Relaxed crystal structures

EuCuTeF (P4/nmm), relaxed in r2SCAN+rVV10:
{"group": "P4/nmm", "origin": 2, "cell": {"a": 4.184, "c": 9.035}, "sites": [["Eu", "2c", 0.25, 0.25, 0.1516], ["Cu", "2b", 0.75, 0.25, 0.5], ["Te", "2c", 0.25, 0.25, 0.6784], ["F", "2a", 0.75, 0.25, 0]]}

Zn4Te3Se (P-4m2), relaxed in r2SCAN+rVV10:
{"group": "P-4m2", "cell": {"a": 4.23, "c": 11.904}, "sites": [["Se", "1a", 0, 0, 0], ["Zn", "2g", 0, 0.5, 0.1109], ["Te", "2f", 0.5, 0.5, 0.2403], ["Zn", "2g", 0, 0.5, 0.63], ["Te", "1d", 0, 0, 0.5]]}

LaAuOTe (P4/nmm), relaxed in r2SCAN+rVV10:
{"group": "P4/nmm", "origin": 2, "cell": {"a": 4.202, "c": 9.815}, "sites": [["La", "2c", 0.25, 0.25, 0.1198], ["Au", "2b", 0.75, 0.25, 0.5], ["Te", "2c", 0.25, 0.25, 0.7006], ["O", "2a", 0.75, 0.25, 0]]}

Zn5Te4S (I-4m2), relaxed in r2SCAN+rVV10:
{"group": "I-4m2", "cell": {"a": 4.214, "c": 29.503}, "sites": [["S", "2a", 0, 0, 0], ["Zn", "4f", 0, 0.5, 0.0399], ["Te", "4e", 0, 0, 0.5923], ["Zn", "4f", 0, 0.5, 0.6447], ["Te", "4e", 0, 0, 0.1974], ["Zn", "2c", 0, 0.5, 0.25]]}

Zn5Te4S (I-4m2), relaxed in PBEsol:
{"group": "I-4m2", "cell": {"a": 4.202, "c": 29.451}, "sites": [["S", "2a", 0, 0, 0], ["Zn", "4f", 0, 0.5, 0.04], ["Te", "4e", 0, 0, 0.5924], ["Zn", "4f", 0, 0.5, 0.6448], ["Te", "4e", 0, 0, 0.1974], ["Zn", "2c", 0, 0.5, 0.25]]}
